Relaxed surfaces of Cr3Re2C4 (R3m)

Miller indices refer to the conventional cell with roughly a = 2.8 Å, c = 38.5 Å. A slab's termination, or an adsorbate's site, needn't be the most stable one. Unless it was free, the lattice is the bulk crystal's, which may come from another functional.

A (10-11) slab (20 C, 15 Cr and 10 Re atoms), relaxed in r2SCAN with the first 15 atoms held:
45
Lattice="2.7556 0 0 -1.3778 12.8711 0 0 0 25.4078" pbc="T T F"
C 0 1.506 10.681
C 1.378 11.78 10.842
C 1.378 9.191 11.002
Re 0 5.569 12.024
Cr 0 2.871 12.191
Cr 0 0.295 12.35
Cr 1.378 10.588 12.51
Re 1.378 7.89 12.677
C 1.378 4.262 12.902
C 1.378 1.654 13.063
C 0 11.927 13.224
C 0 9.339 13.384
Re 1.378 5.717 14.405
Cr 1.378 3.018 14.573
Cr 1.378 0.442 14.732
Re 0.001 5.208 7.209
Cr 0 2.543 7.608
Cr 1.378 12.813 7.807
Re 1.378 7.415 7.899
C 0 8.87 8.047
Cr 1.379 10.223 8.05
C 1.378 3.911 8.054
C 1.378 1.299 8.298
C 0 11.614 8.517
Re 1.378 5.4 9.574
Cr 1.378 2.728 9.821
Cr 1.378 0.146 10.018
Cr 0 10.462 10.191
Re 0 7.69 10.289
C 0 4.114 10.506
Cr 0 10.718 14.887
Re 0 8 15.039
C 0 4.425 15.286
C 0 1.801 15.39
C 1.378 12.047 15.545
C 1.378 9.434 15.765
Cr 0 3.147 16.945
Re 0 5.819 16.878
Cr 0 0.586 17.037
Cr 1.377 10.906 17.274
Re 1.377 8.257 17.432
C 1.377 1.931 17.489
C 1.378 4.589 17.562
C 0 12.168 17.649
C -0.001 9.529 18.042

A (0001) slab (4 C, 3 Cr and 2 Re atoms), relaxed in r2SCAN:
9
Lattice="2.7556 0 0 -1.3778 2.3864 0 0 0 25.0907" pbc="T T F"
Re 0 0 7.31
C 0 1.591 8.636
Cr 0 0 9.97
C 0 1.591 11.255
Cr 0 0 12.553
C 0 1.591 13.851
Cr 0 0 15.135
C 0 1.591 16.471
Re 0 0 17.795

A (10-14) slab (20 C, 15 Cr and 10 Re atoms), relaxed in r2SCAN with the first 16 atoms held:
45
Lattice="2.7556 0 0 0 13.2347 0 0 0 25.9377" pbc="T T F"
C 1.378 2.854 11.1
Cr 0 12.087 11.272
C 1.378 0.317 11.729
Cr 0 9.58 11.893
Re 1.378 4.556 12.318
C 1.378 11.026 12.354
Re 0 6.956 12.543
Cr 1.378 1.932 12.968
C 1.378 8.509 12.978
C 0 3.427 13.417
Cr 1.378 12.661 13.588
C 0 0.891 14.045
Cr 1.378 10.154 14.209
Re 0 5.129 14.634
C 0 11.6 14.671
Re 1.378 7.53 14.859
Cr 0 8.58 7.502
Re 1.378 3.441 7.64
C 1.378 9.921 7.896
Re 0 5.728 7.968
C 1.378 7.283 8.124
Cr 1.378 0.828 8.511
C 0 2.263 8.655
Cr 1.378 11.517 9.048
C 0 12.933 9.366
Cr 1.378 9.003 9.621
Re 0 3.964 9.936
C 0 10.455 10.106
Re 1.378 6.348 10.229
C 0 7.884 10.644
Cr 0 1.37 10.654
Cr 0 2.519 15.262
C 0 9.066 15.303
C 1.378 4.019 15.727
Cr 0 13.217 15.827
C 1.378 1.461 16.264
Cr 0 10.759 16.547
C 1.378 12.197 16.931
Re 1.378 5.659 17.045
Re 0 8.169 17.142
C 1.378 9.57 17.46
Cr 1.378 3.045 17.574
C 0 4.508 17.912
Cr 1.378 0.57 17.999
C 0 1.773 18.345

A (01-12) slab (20 C, 15 Cr and 10 Re atoms), relaxed in r2SCAN with the first 16 atoms held:
45
Lattice="2.7556 0 0 0 12.9447 0 0 0 25.9147" pbc="T T F"
Re 1.378 4.364 10.927
C 0 10.686 10.909
C 0 0.324 11.229
C 0 2.918 11.55
Re 0 6.525 11.997
Cr 0 9.209 12.329
Cr 0 11.771 12.646
Cr 0 1.388 12.963
C 1.378 7.819 12.958
Re 0 4.071 13.296
C 1.378 10.393 13.277
C 1.378 0.031 13.597
C 1.378 2.624 13.918
Re 1.378 6.232 14.365
Cr 1.378 8.915 14.697
Cr 1.378 11.478 15.015
Re 0 6.876 7.24
C 1.378 8.271 7.4
Cr 0 9.577 7.896
Cr 0 12.246 8.124
Cr 0 1.906 8.424
Re 0 4.638 8.504
C 1.378 10.902 8.534
C 1.378 0.548 8.858
C 1.378 3.191 9.076
Re 1.378 6.725 9.61
Cr 1.378 9.491 10.04
Cr 1.378 12.051 10.323
C 0 8.064 10.519
Cr 1.378 1.681 10.612
Cr 1.378 1.117 15.321
C 0 7.498 15.324
C 0 10.096 15.583
Re 1.378 3.805 15.683
C 0 12.704 15.906
C 0 2.366 16.299
Re 0 5.959 16.849
Cr 0 8.626 17.054
Cr 0 11.181 17.301
C 1.378 7.182 17.566
Cr 0 0.751 17.697
C 1.378 9.825 17.662
C 1.378 12.435 18.007
Re 0 3.359 18.064
C 1.378 2.086 18.583

A (10-17) slab (20 C, 15 Cr and 10 Re atoms), relaxed in r2SCAN with the first 18 atoms held:
45
Lattice="2.7556 0 0 -1.3778 14.0014 0 0 0 24.7239" pbc="T T F"
Cr 0 6.887 10.564
Cr 1.378 12.573 10.7
C 1.378 8.389 10.78
C 1.378 0.122 10.895
Re 0 4.406 11.639
Cr 1.378 10.205 11.726
Re 1.378 2.001 11.814
C 1.378 6.009 11.811
C 0 11.725 11.934
Cr 1.378 7.836 12.753
Cr 0 13.522 12.889
C 0 9.338 12.969
C 0 1.071 13.085
Re 1.378 5.355 13.829
Cr 0 11.154 13.916
Re 0 2.95 14.004
C 0 6.958 14.001
C 1.378 12.674 14.124
Re 1.378 0.16 7.375
Re 0 2.506 7.355
C 1.378 4.08 7.448
Cr 1.378 8.536 7.558
C 0 9.879 7.707
Cr 1.378 5.917 8.412
C 0 7.383 8.532
C 1.378 13.12 8.528
Cr 0 11.649 8.555
Re 1.378 3.42 9.467
Re 0 1.022 9.557
C 0 5.058 9.635
Cr 0 9.276 9.583
C 1.378 10.804 9.799
Cr 0 8.767 14.897
Cr 0 0.438 15.035
C 1.378 10.25 15.083
C 1.378 2.018 15.242
Re 0 6.334 15.959
Cr 1.378 12.091 16.078
Re 1.378 3.873 16.279
C 1.378 7.871 16.269
C 0 13.618 16.283
Cr 1.378 9.709 16.943
Cr 1.378 1.393 17.089
C 0 10.951 17.062
C 0 2.726 17.304
